Relaxed point defects in Cd2Ge2AsP3 (C2)

Each is one defect in a periodic cell, named by the atoms that it adds and removes. Nearby atoms may have rearranged, and its site needn't be the most stable one. Unless it was free, the lattice is the bulk crystal's, which may come from another functional.

Ga in place of one Ge atom (As12Cd24GaGe23P36, charge -1), relaxed in r2SCAN:
96
Lattice="0.7758 8.6948 10.3279 -0.7758 8.6948 -10.3279 -12.3572 5.7965 0.0278" pbc="T T T"
P -2.14 10.276 -7.737
P -8.287 13.158 -7.713
Ge -4.011 11.477 -7.126
Ge -10.178 14.413 -7.148
P -5.818 10.075 -6.616
P -11.964 12.983 -6.611
Cd -1.542 8.702 -5.851
Cd -7.722 11.576 -5.801
As -3.473 7.033 -5.158
As -3.478 12.826 -5.17
As -9.67 15.72 -5.156
As -9.67 9.928 -5.131
Cd -5.416 8.69 -4.486
Cd -11.615 11.598 -4.473
Cd -5.418 14.477 -4.491
Cd -11.598 17.418 -4.494
P -1.171 4.277 -3.716
P -7.331 7.187 -3.67
P -1.148 10.087 -3.704
P -7.341 12.978 -3.674
Ge -2.943 5.715 -3.195
Ge -9.125 8.612 -3.162
Ge -2.935 11.519 -3.201
Ge -9.124 14.42 -3.186
P -4.825 4.474 -2.566
P -11.013 7.378 -2.553
P -4.823 10.283 -2.572
P -11.001 13.181 -2.556
P -4.828 16.076 -2.578
P -10.997 18.978 -2.546
Ge -0.53 2.854 -1.966
Ge -0.536 8.622 -1.983
Ge -6.72 11.509 -1.955
Ge -0.531 14.423 -1.966
Ge -6.715 17.313 -1.956
Ge -6.708 5.72 -1.949
P -2.319 7.19 -1.479
P -2.313 12.98 -1.473
P -8.495 15.876 -1.454
P -8.497 10.078 -1.441
Cd -4.23 8.691 -0.662
Cd -4.238 14.478 -0.668
Cd -4.218 2.891 -0.645
Cd -10.396 5.802 -0.624
Cd -10.448 11.568 -0.646
Cd -10.415 17.379 -0.639
As -6.165 7.032 0.019
As -12.348 9.913 0.025
As -0.004 9.927 -0.001
As -6.182 12.828 0.012
As -0.009 15.744 -0.001
As -6.177 18.627 0.015
Cd -1.914 5.765 0.643
Cd -8.141 8.663 0.702
Cd -1.949 11.587 0.664
Cd -8.139 14.477 0.684
Cd -1.958 17.402 0.695
Cd -8.12 20.285 0.692
P -3.846 4.276 1.492
P -10.04 7.165 1.495
P -3.868 10.082 1.479
P -10.043 12.968 1.497
P -3.878 15.866 1.47
P -10.043 18.775 1.496
Ge -5.632 5.701 1.981
Ga -11.822 8.608 2.005
Ge -5.653 11.515 1.988
Ge -11.826 14.401 1.995
Ge -5.652 17.307 1.987
Ge -11.823 20.223 1.993
P -1.359 7.367 2.578
P -7.538 10.285 2.6
P -1.352 13.181 2.573
P -7.539 16.069 2.598
Ge -3.241 8.609 3.193
Ge -9.432 11.517 3.244
Ge -3.237 14.419 3.197
Ge -9.424 17.312 3.221
P -5.025 7.179 3.701
P -11.192 10.096 3.718
P -5.013 12.981 3.706
P -11.205 15.873 3.718
Cd -0.733 5.779 4.494
Cd -6.954 8.679 4.503
Cd -0.769 11.585 4.484
Cd -6.924 14.494 4.519
As -2.707 9.924 5.164
As -8.862 12.849 5.192
Cd -4.647 11.584 5.843
Cd -10.826 14.486 5.863
P -0.392 7.18 6.633
P -6.566 10.073 6.644
Ge -2.162 8.625 7.144
Ge -8.339 11.523 7.155
P -1.528 10.087 8.859
P -7.714 12.98 8.88

C in place of one P atom (As6CCd12Ge12P17, charge +1), loosely relaxed in r2SCAN:
48
Lattice="3.4772 -8.6948 5.157 3.4772 8.6948 5.157 -5.4028 0 10.3418" pbc="T T T"
P 1.76 3.494 3.402
P 1.2 -1.346 3.625
Cd -0.772 0.001 4.5
As 3.405 6.959 5.093
As 3.565 1.281 5.304
Cd 1.571 -2.825 5.73
Cd 1.552 2.867 5.938
P -0.406 1.375 6.643
Ge 3.911 -6.073 6.885
Ge 4.022 5.79 7.132
Ge 4.071 -0.141 7.17
P 2.079 -7.198 7.693
P 2.151 -1.339 7.733
P 2.11 4.557 7.733
Ge 0.253 -5.882 8.29
Ge 0.255 -0.072 8.364
Ge 0.192 5.712 8.411
P -1.446 -1.61 8.831
P 4.602 1.378 8.862
P -1.604 4.273 8.917
Cd -3.543 -0.298 9.269
Cd 2.641 2.889 9.611
Cd 2.398 -2.761 9.789
As 0.742 -4.624 10.328
As 0.636 1.311 10.326
As 0.775 7.056 10.338
Cd 4.933 -0.071 10.94
Cd -1.159 -2.853 11.087
Cd -1.506 2.743 11.107
P 3.183 4.279 11.704
P 3.01 -1.493 11.864
Ge 1.402 5.671 12.219
Ge 1.306 -5.882 12.33
Ge 1.241 0.001 12.295
C -3.121 2.07 12.625
P -0.426 4.407 12.832
P -0.609 -7.089 12.917
P -0.726 -1.081 12.888
Ge -2.336 5.536 13.441
Ge -2.513 -5.87 13.534
Ge -2.56 0.329 13.54
P 1.958 1.406 14.024
Cd -0.029 -2.779 14.697
Cd 0.081 2.945 14.855
As -1.912 -4.536 15.44
Cd 2.281 -0.02 16.159
P 0.397 -1.615 16.97
P 0.382 4.327 16.99

C in place of one P atom (As6CCd12Ge12P17, atomic moments summing to 0.5 μB), loosely relaxed in r2SCAN:
48
Lattice="3.4772 -8.6948 5.157 3.4772 8.6948 5.157 -5.4028 0 10.3418" pbc="T T T"
Ge 0.354 2.136 2.808
P 1.296 -1.571 3.642
P 1.133 4.217 3.759
Cd -0.526 0.007 4.515
As 3.41 7.068 5.168
As 2.987 -5.092 5.667
Cd 1.522 -2.855 5.818
Cd 1.624 2.925 5.903
P -0.361 1.407 6.676
C 2.123 -6.37 6.903
Ge 3.983 -0.128 7.083
Ge 4.035 5.712 7.078
P 2.111 -1.339 7.762
P 2.162 4.52 7.796
Ge 0.506 -5.816 8.024
Ge 0.23 -0.091 8.387
Ge 0.275 5.773 8.373
P 4.565 1.299 8.808
P -1.527 4.276 8.849
P -1.563 -1.508 8.88
Cd 2.669 2.837 9.629
Cd 2.783 -2.886 9.715
Cd -3.486 0 9.693
As 0.847 -4.624 10.193
As 0.817 7.159 10.305
As 0.701 1.249 10.356
Cd -1.127 -3.003 10.933
Cd -1.275 2.899 11.058
Cd 5.104 0.26 11.152
P 3.024 4.379 11.677
P 3.218 -1.433 11.79
P -3.183 1.367 11.88
Ge 1.288 -5.873 12.252
Ge 1.39 -0.066 12.281
Ge 1.275 5.782 12.275
P -0.492 -1.367 12.848
P -0.568 4.495 12.93
P -0.613 -7.06 12.969
Ge -2.352 -0.112 13.47
Ge -2.586 -5.903 13.623
Ge -2.491 5.653 13.575
P 2.163 1.447 13.898
Cd 0.187 -2.771 14.824
Cd 0.167 2.857 14.793
As -1.855 1.221 15.454
Cd 2.313 0.09 16.148
P 0.398 -1.547 16.993
P 0.4 4.247 16.985

C in place of one P atom (As6CCd12Ge12P17, charge +3), loosely relaxed in r2SCAN:
48
Lattice="3.4772 -8.6948 5.157 3.4772 8.6948 5.157 -5.4028 0 10.3418" pbc="T T T"
P -0.066 1.041 2.304
P 1.227 4.304 3.686
P 1.301 -1.781 3.804
Cd -0.584 -0.249 4.596
As 3.402 1.224 5.116
Cd 1.521 2.914 5.823
Cd 1.552 -3.031 6.068
P -0.415 1.414 6.567
Ge 4.529 -5.7 6.932
Ge 3.997 -0.051 7.119
Ge 4.033 5.655 7.153
P 2.087 4.515 7.707
P 2.106 -1.253 7.769
Ge 0.181 -0.056 8.305
Ge 0.235 5.797 8.3
Ge -0.256 -5.699 8.499
P -1.59 -1.464 8.857
P 4.588 1.482 8.851
Cd 2.757 -2.861 9.621
Cd 2.585 2.91 9.623
Cd -3.311 0.202 9.952
As 0.792 -4.567 10.274
As 0.595 1.291 10.282
As 0.72 7.108 10.293
Cd -1.079 3.201 10.834
Cd -1.182 -2.889 10.946
Cd 5.008 -0.041 10.854
P 3.078 -1.41 11.75
P 2.962 4.281 11.788
Ge 1.211 -0.032 12.215
Ge 1.266 -5.878 12.269
C -3.755 1.01 12.257
Ge 1.216 5.8 12.277
P -0.659 -1.258 12.829
P -0.619 4.497 12.94
P -0.55 -7.096 13.064
Ge -2.461 -5.833 13.529
Ge -2.598 -0.125 13.48
Ge -2.447 5.797 13.588
P 1.862 -4.267 13.872
P 1.863 1.269 14.069
Cd -0.019 -2.734 14.778
Cd -0.072 2.863 14.832
As -1.862 -4.477 15.453
As -1.792 7.089 15.566
Cd 2.305 0.023 16.323
P 0.412 4.254 16.912
P 0.374 -1.483 16.992

C in place of one P atom (As6CCd12Ge12P17, charge +2, atomic moments summing to 0.6 μB), loosely relaxed in r2SCAN:
48
Lattice="3.4772 -8.6948 5.157 3.4772 8.6948 5.157 -5.4028 0 10.3418" pbc="T T T"
P 1.764 3.505 3.392
P 1.188 -1.362 3.616
Cd -0.785 0.001 4.509
As 3.389 6.959 5.084
Cd 1.566 -2.819 5.724
Cd 1.536 2.883 5.922
P -0.402 1.371 6.64
Ge 3.902 -6.079 6.876
Ge 4.005 5.782 7.115
Ge 4.071 -0.144 7.152
P 2.081 -7.211 7.688
P 2.151 -1.342 7.724
P 2.101 4.55 7.731
Ge 0.253 -5.887 8.301
Ge 0.259 -0.071 8.366
Ge 0.19 5.716 8.414
P -1.441 -1.605 8.848
P 4.585 1.368 8.853
P -1.598 4.27 8.93
Cd -3.543 -0.299 9.288
Cd 2.624 2.882 9.607
Cd 2.411 -2.757 9.784
As 0.756 -4.622 10.327
As 0.631 1.301 10.339
As 0.782 7.046 10.352
Cd 4.911 -0.078 10.936
Cd -1.142 -2.862 11.09
Cd -1.495 2.743 11.113
P 3.198 4.259 11.698
P 2.999 -1.497 11.871
Ge 1.426 5.675 12.235
Ge 1.314 -5.871 12.335
Ge 1.238 0.004 12.314
C -3.123 2.088 12.619
P -0.412 4.411 12.833
P -0.592 -7.079 12.944
P -0.745 -1.069 12.901
Ge -2.329 5.544 13.427
Ge -2.538 -5.883 13.524
Ge -2.587 0.338 13.523
P 1.959 1.404 14.047
Cd -0.017 -2.78 14.692
Cd 0.092 2.961 14.854
As -1.906 -4.548 15.427
As -1.83 1.286 15.625
Cd 2.299 -0.002 16.181
P 0.413 -1.606 16.951
P 0.384 4.33 16.994

C in place of one P atom (As12CCd24Ge24P35, charge -1), relaxed in r2SCAN:
96
Lattice="0.7758 8.6948 10.3279 -0.7758 8.6948 -10.3279 -12.3572 5.7965 0.0278" pbc="T T T"
Cd -2.641 8.915 -9.38
C -2.125 10.401 -7.743
P -8.301 13.165 -7.717
Ge -3.742 11.375 -7.215
Ge -10.219 14.399 -7.123
P -5.673 10.085 -6.664
P -12.039 13.015 -6.605
Cd -1.612 8.914 -6.105
Cd -7.612 11.558 -5.841
As -3.414 7.08 -5.195
As -9.626 9.955 -5.156
As -3.473 12.76 -5.203
As -9.678 15.718 -5.14
Cd -5.399 8.679 -4.513
Cd -11.611 11.603 -4.503
Cd -5.387 14.445 -4.501
Cd -11.631 17.394 -4.466
P -1.186 10.051 -3.752
P -1.154 4.286 -3.689
P -7.337 7.187 -3.685
P -7.331 12.965 -3.682
Ge -2.929 5.747 -3.216
Ge -9.121 8.627 -3.176
Ge -2.924 11.514 -3.203
Ge -9.12 14.399 -3.177
P -4.818 4.5 -2.587
P -11.008 7.387 -2.553
P -4.822 10.275 -2.576
P -11.006 13.153 -2.551
P -4.826 16.057 -2.575
P -11.02 18.985 -2.539
Ge -0.552 2.826 -1.955
Ge -6.716 5.726 -1.955
Ge -0.545 8.615 -2.011
Ge -6.709 11.512 -1.953
Ge -6.711 17.303 -1.955
Ge -0.55 14.44 -1.943
P -2.32 7.188 -1.47
P -2.32 12.979 -1.471
P -8.491 10.071 -1.436
P -8.5 15.87 -1.449
Cd -4.206 2.906 -0.663
Cd -4.26 8.676 -0.656
Cd -10.442 5.78 -0.619
Cd -10.444 11.546 -0.624
Cd -4.207 14.508 -0.63
Cd -10.419 17.382 -0.641
As -0.007 4.072 0.047
As -6.207 7.021 0.041
As -0.013 9.925 -0.02
As -6.162 12.832 0.019
As -0.069 15.772 0.036
As -6.16 18.625 0.009
Cd -1.935 5.776 0.651
Cd -8.212 8.644 0.713
Cd -1.954 11.587 0.667
Cd -8.124 14.475 0.692
Cd -8.114 20.282 0.683
P -3.803 4.243 1.496
P -10.158 7.179 1.535
P -3.867 10.072 1.487
P -10.044 12.964 1.493
P -3.795 15.915 1.477
P -10.042 18.785 1.491
Ge -5.608 5.674 1.991
Ge -5.655 11.508 1.988
Ge -11.826 14.407 1.987
Ge -5.607 17.31 1.99
Ge -11.832 20.224 1.994
Ge -12.091 8.475 2.081
P -1.349 7.368 2.589
P -7.549 10.261 2.596
P -1.355 13.169 2.585
P -7.516 16.08 2.595
Ge -3.235 8.608 3.212
Ge -9.467 11.467 3.212
Ge -3.235 14.427 3.204
Ge -9.408 17.321 3.211
P -5.017 7.168 3.711
P -11.267 10.038 3.704
P -5.025 12.986 3.704
P -11.191 15.879 3.712
Cd -0.776 5.774 4.526
Cd -6.947 8.669 4.512
Cd -0.757 11.588 4.503
Cd -6.956 14.478 4.514
As -2.698 9.927 5.191
As -8.901 12.806 5.174
Cd -4.651 11.591 5.842
Cd -10.825 14.486 5.862
P -0.392 7.186 6.645
P -6.569 10.073 6.648
Ge -2.159 8.621 7.182
Ge -8.353 11.514 7.157
P -1.514 10.059 8.923
P -7.728 12.986 8.876

Sc in place of one Ge atom (As6Cd12Ge11P18Sc, charge -1), loosely relaxed in r2SCAN:
48
Lattice="3.4772 -8.6948 5.157 3.4772 8.6948 5.157 -5.4028 0 10.3418" pbc="T T T"
P 1.178 -1.519 3.695
P 1.225 4.458 3.761
Cd -0.767 -0.013 4.475
As 3.389 1.199 5.144
Cd 1.584 -2.937 5.806
Cd 1.508 2.966 5.812
P -0.376 1.39 6.621
Ge 4.018 -0.064 7.112
Ge 4.018 5.737 7.123
Sc 4.021 -5.941 7.195
P 2.148 -1.324 7.732
P 1.918 -7.164 7.791
P 2.154 4.483 7.767
Ge 0.282 -0.071 8.343
Ge 0.113 -5.933 8.408
Ge 0.251 5.692 8.38
P 4.675 1.387 8.83
P -1.488 -1.509 8.854
P -1.498 4.233 8.893
Cd 2.693 -2.89 9.676
Cd -3.34 0.048 9.663
Cd 2.796 2.911 9.682
As 0.756 -4.575 10.326
As 0.862 1.219 10.327
As 0.779 7.034 10.335
Cd -1.172 -2.913 11.001
Cd 4.977 -0.025 10.99
Cd -1.088 2.848 11.039
P 3.075 -1.55 11.818
P -2.912 1.265 11.835
P 3.093 4.284 11.835
Ge 1.318 -5.881 12.295
Ge 1.305 -0.114 12.309
Ge 1.318 5.725 12.303
P -0.563 -7.109 12.9
P -0.599 4.544 12.908
P -0.502 -1.425 12.957
Ge -2.457 -5.841 13.455
Ge -2.372 -0.181 13.517
Ge -2.421 5.837 13.61
P 1.783 1.385 14.042
Cd -0.144 2.896 14.79
Cd 0.055 -2.967 14.893
As -1.923 -4.587 15.397
As -1.838 7.149 15.545
Cd 2.311 0.01 16.141
P 0.35 4.284 16.886
P 0.407 -1.486 16.977

Sc in place of one Ge atom (As6Cd12Ge11P18Sc, charge +1), loosely relaxed in r2SCAN:
48
Lattice="3.4772 -8.6948 5.157 3.4772 8.6948 5.157 -5.4028 0 10.3418" pbc="T T T"
Sc 0.938 1.941 3.357
P 1.305 -1.503 3.641
Cd -0.698 -0.411 4.732
As 3.369 1.259 5.046
As 3.291 -5.063 5.65
Cd 1.632 -2.983 5.768
Cd 1.535 3.26 5.944
P -0.352 1.462 6.483
Ge 3.92 -0.069 7.048
P 2.206 -6.604 7.129
Ge 4.039 5.759 7.096
P 2.097 -1.341 7.687
P 2.177 4.594 7.9
Ge 0.227 -5.769 8.179
Ge 0.251 -0.064 8.261
Ge 0.197 5.741 8.369
P 4.638 -4.283 8.804
P -1.527 -1.479 8.811
P 4.573 1.326 8.784
P -1.536 4.196 8.816
Cd -3.37 0.061 9.609
Cd 2.708 -2.856 9.664
Cd 2.722 2.837 9.681
As 0.751 -4.541 10.22
As 0.75 1.214 10.28
As 0.581 7.074 10.356
Cd -1.201 -2.921 10.946
Cd 5.036 0 10.953
Cd -1.152 2.882 11.028
P 3.015 4.405 11.694
P 3.154 -1.494 11.784
P -3.008 1.31 11.786
Ge 1.245 -5.877 12.181
Ge 1.352 -0.101 12.24
Ge 1.232 5.758 12.29
P -0.627 -7.061 12.912
P -0.417 -1.476 12.924
P -0.628 4.519 12.922
Ge -2.239 -0.161 13.382
Ge -2.456 5.806 13.592
Ge -2.552 -5.87 13.651
P 1.938 1.454 13.898
Cd -0.023 2.916 14.828
Cd 0.141 -2.964 14.943
As -1.836 7.13 15.507
Cd 2.179 0.159 16.108
P 0.351 -1.48 16.957
P 0.372 4.271 17.009

Sc in place of one Ge atom (As6Cd12Ge11P18Sc, atomic moments summing to 0.5 μB), loosely relaxed in r2SCAN:
48
Lattice="3.4772 -8.6948 5.157 3.4772 8.6948 5.157 -5.4028 0 10.3418" pbc="T T T"
Sc 0.956 1.999 3.291
P 1.225 -1.448 3.681
Cd -0.942 -0.101 4.384
As 3.363 1.262 5.039
As 3.493 -4.91 5.462
Cd 1.697 -2.998 5.745
Cd 1.527 3.235 5.948
P -0.352 1.441 6.472
Ge 3.954 -0.029 7.067
Ge 4.041 5.789 7.126
P 2.061 -6.99 7.551
P 2.126 -1.324 7.674
P 2.177 4.587 7.898
Ge 0.272 -0.053 8.239
Ge 0.189 -5.874 8.329
Ge 0.19 5.734 8.373
P 4.663 -4.247 8.822
P -1.499 -1.477 8.793
P 4.641 1.398 8.787
P -1.551 4.229 8.833
Cd 2.689 -2.862 9.639
Cd -3.373 0.048 9.583
Cd 2.759 2.858 9.709
As 0.749 -4.54 10.274
As 0.777 1.214 10.277
As 0.645 7.05 10.349
Cd 4.993 -0.011 10.914
Cd -1.186 -2.883 10.951
Cd -1.141 2.886 11.006
P 3.111 -1.52 11.777
P -2.981 1.286 11.756
P 3.109 4.329 11.775
Ge 1.296 -5.877 12.218
Ge 1.322 -0.111 12.256
Ge 1.31 5.724 12.278
P -0.595 -7.079 12.866
P -0.601 4.537 12.897
P -0.432 -1.485 12.962
Ge -2.277 -0.186 13.39
Ge -2.448 -5.803 13.601
Ge -2.434 5.835 13.576
P 1.845 1.423 13.96
Cd -0.077 2.946 14.825
Cd -0.073 -3.093 14.97
As -1.843 7.142 15.51
Cd 2.207 0.08 16.111
P 0.344 -1.481 16.936
P 0.374 4.312 16.973

Sc in place of one Ge atom (As6Cd12Ge11P18Sc, charge -2, atomic moments summing to 0.5 μB), loosely relaxed in r2SCAN:
48
Lattice="3.4772 -8.6948 5.157 3.4772 8.6948 5.157 -5.4028 0 10.3418" pbc="T T T"
P 1.182 -1.532 3.688
P 1.233 4.484 3.821
Cd -0.73 0.009 4.459
As 3.393 1.175 5.147
Cd 1.557 -2.982 5.78
Cd 1.539 2.955 5.829
P -0.363 1.395 6.623
Ge 3.986 -0.09 7.123
Ge 4.025 5.745 7.106
Sc 4.044 -5.886 7.225
P 2.105 -1.369 7.701
P 1.952 -7.15 7.788
P 2.169 4.489 7.777
Ge 0.272 -0.089 8.332
Ge 0.115 -5.955 8.384
Ge 0.264 5.699 8.382
P -1.51 -1.509 8.832
P 4.687 1.381 8.801
P -1.477 4.229 8.887
Cd -3.347 0.074 9.649
Cd 2.676 -2.88 9.677
Cd 2.809 2.886 9.671
As 0.75 -4.585 10.309
As 0.86 1.203 10.319
As 0.777 7.066 10.322
Cd -1.173 -2.912 10.977
Cd 4.972 0.01 10.985
Cd -1.093 2.83 11.038
P 3.086 -1.541 11.816
P -2.942 1.275 11.827
P 3.059 4.266 11.825
Ge 1.316 -5.881 12.284
Ge 1.304 -0.124 12.307
Ge 1.306 5.729 12.273
P -0.569 -7.089 12.884
P -0.49 -1.443 12.944
P -0.611 4.554 12.891
Ge -2.454 -5.796 13.471
Ge -2.37 -0.183 13.495
Ge -2.427 5.853 13.621
P 1.771 1.384 14.034
Cd -0.161 2.894 14.777
Cd 0.083 -2.961 14.897
As -1.881 -4.56 15.443
As -1.84 7.176 15.546
Cd 2.29 0.029 16.14
P 0.347 4.294 16.852
P 0.399 -1.478 16.981

Sn in place of one As atom (As11Cd24Ge24P36Sn, charge -1), relaxed in r2SCAN:
96
Lattice="0.7758 8.6948 10.3279 -0.7758 8.6948 -10.3279 -12.3572 5.7965 0.0278" pbc="T T T"
P -2.12 10.252 -7.695
P -8.317 13.146 -7.704
Ge -3.999 11.51 -7.128
Ge -10.194 14.379 -7.098
P -5.783 10.081 -6.617
P -11.984 12.96 -6.584
Cd -1.553 8.664 -5.803
Cd -7.708 11.565 -5.805
As -3.494 7.012 -5.157
As -3.471 12.836 -5.168
As -9.633 15.735 -5.161
As -9.659 9.926 -5.129
Cd -5.413 8.689 -4.482
Cd -5.437 14.47 -4.503
Cd -11.615 11.57 -4.441
Cd -11.56 17.382 -4.423
P -1.184 4.253 -3.761
P -7.326 7.183 -3.672
P -1.128 10.079 -3.695
P -7.351 12.974 -3.681
Ge -2.935 5.697 -3.202
Ge -9.125 8.602 -3.167
Ge -2.91 11.519 -3.208
Ge -9.115 14.439 -3.192
P -4.823 4.477 -2.556
P -11.007 7.348 -2.599
P -4.794 10.293 -2.588
P -10.982 13.2 -2.569
P -4.851 16.046 -2.584
P -10.992 18.985 -2.518
Ge -0.55 2.802 -2.027
Ge -0.538 8.606 -1.972
Ge -6.688 11.506 -1.979
Ge -0.528 14.433 -1.967
Ge -6.712 17.313 -1.951
Ge -6.707 5.722 -1.947
P -2.354 7.207 -1.501
P -8.456 10.08 -1.459
P -2.304 12.985 -1.479
P -8.495 15.884 -1.45
Cd -4.188 2.883 -0.659
Cd -4.266 8.694 -0.666
Cd -10.309 11.652 -0.67
Cd -4.23 14.482 -0.662
Cd -10.413 5.831 -0.632
Cd -10.416 17.373 -0.624
Sn -0.001 4.264 -0.002
As -6.198 7.029 0.032
As -0.002 9.915 0
As -6.177 12.826 -0.001
As -6.163 18.635 0.011
As -12.356 21.548 0.032
Cd -1.95 11.578 0.649
Cd -2.043 5.862 0.698
Cd -8.169 8.677 0.692
Cd -8.101 14.5 0.691
Cd -1.94 17.428 0.666
Cd -8.121 20.28 0.687
P -3.888 4.285 1.488
P -10.046 7.151 1.549
P -3.869 10.081 1.474
P -10.002 13.002 1.525
P -3.86 15.889 1.465
P -10.041 18.774 1.503
Ge -5.672 5.695 1.999
Ge -5.648 11.518 1.973
Ge -11.817 14.403 1.998
Ge -5.639 17.322 1.987
Ge -11.826 20.218 1.996
Ge -11.808 8.605 2.053
P -1.364 13.181 2.547
P -1.369 7.405 2.602
P -7.53 10.278 2.588
P -7.52 16.084 2.61
Ge -3.245 8.639 3.214
Ge -9.417 11.504 3.23
Ge -3.24 14.421 3.183
Ge -9.418 17.312 3.227
P -5.019 7.181 3.7
P -5.016 12.98 3.697
P -11.208 15.877 3.717
P -11.166 10.059 3.789
Cd -0.787 11.578 4.449
Cd -0.738 5.775 4.472
Cd -6.928 8.7 4.501
Cd -6.931 14.485 4.521
As -2.726 9.938 5.186
As -8.862 12.817 5.188
Cd -10.815 14.463 5.834
Cd -4.655 11.602 5.854
P -0.39 7.169 6.617
P -6.568 10.078 6.654
Ge -2.188 8.585 7.133
Ge -8.339 11.523 7.172
P -1.541 10.05 8.812
P -7.719 12.993 8.89

Sn in place of one As atom (As11Cd24Ge24P36Sn, charge +1), relaxed in r2SCAN:
96
Lattice="0.7758 8.6948 10.3279 -0.7758 8.6948 -10.3279 -12.3572 5.7965 0.0278" pbc="T T T"
P -2.102 10.233 -7.711
P -8.245 13.159 -7.726
Ge -3.965 11.496 -7.124
Ge -10.143 14.386 -7.107
P -5.77 10.086 -6.64
P -11.948 12.968 -6.613
Cd -1.514 8.652 -5.799
Cd -7.687 11.568 -5.81
As -3.495 7.038 -5.172
As -3.485 12.831 -5.165
As -9.643 15.74 -5.16
As -9.652 9.943 -5.134
Cd -5.428 8.7 -4.492
Cd -11.622 11.565 -4.482
Cd -5.443 14.464 -4.495
Cd -11.574 17.373 -4.401
P -1.201 4.259 -3.781
P -7.346 7.199 -3.664
P -1.173 10.092 -3.694
P -7.358 12.958 -3.668
Ge -2.961 5.697 -3.232
Ge -9.162 8.603 -3.178
Ge -2.96 11.525 -3.191
Ge -9.105 14.439 -3.196
P -4.836 4.48 -2.57
P -11.023 7.342 -2.584
P -4.86 10.286 -2.574
P -11.019 13.224 -2.622
P -4.851 16.052 -2.587
P -10.997 18.981 -2.519
Ge -0.59 2.778 -2.075
Ge -6.713 5.727 -1.956
Ge -0.537 8.652 -1.976
Ge -0.534 14.42 -1.964
Ge -6.714 17.315 -1.959
Ge -6.759 11.515 -1.927
P -2.345 7.225 -1.546
P -2.319 12.983 -1.477
P -8.495 15.882 -1.453
P -8.587 10.061 -1.41
Cd -4.244 2.864 -0.687
Cd -4.268 8.716 -0.659
Cd -4.234 14.486 -0.669
Cd -10.42 5.797 -0.64
Cd -10.282 11.869 -0.648
Cd -10.407 17.383 -0.623
As -6.174 7.034 0.015
As -0.007 9.94 0.006
Sn -12.35 10.026 0.021
As -6.183 12.837 0.018
As -0.007 15.745 0
As -6.19 18.632 0.011
Cd -2.068 6.073 0.678
Cd -8.121 8.666 0.716
Cd -1.963 11.594 0.654
Cd -8.09 14.52 0.693
Cd -1.948 17.396 0.667
Cd -8.126 20.291 0.689
P -3.757 4.261 1.437
P -10.017 7.147 1.521
P -3.869 10.086 1.48
P -3.871 15.882 1.464
P -10.04 18.783 1.501
P -10.005 13.022 1.576
Ge -5.589 5.711 1.961
Ge -5.652 11.522 1.986
Ge -11.818 14.445 2.01
Ge -5.644 17.318 1.974
Ge -11.827 20.218 1.988
Ge -11.773 8.571 2.094
P -1.366 13.192 2.548
P -7.521 10.27 2.601
P -7.526 16.088 2.619
P -1.337 7.428 2.655
Ge -3.251 8.648 3.225
Ge -3.245 14.422 3.183
Ge -9.415 17.329 3.223
Ge -9.398 11.491 3.26
P -5.002 7.17 3.693
P -5.019 12.986 3.701
P -11.193 15.894 3.727
P -11.156 10.05 3.802
Cd -0.795 11.578 4.425
Cd -0.738 5.757 4.509
Cd -6.921 8.684 4.508
Cd -6.933 14.492 4.525
As -2.724 9.949 5.187
As -8.866 12.829 5.202
Cd -4.671 11.597 5.846
Cd -10.835 14.456 5.829
P -0.392 7.166 6.63
P -6.574 10.076 6.652
Ge -2.192 8.584 7.118
Ge -8.344 11.517 7.172
P -1.565 10.045 8.826
P -7.716 12.991 8.884
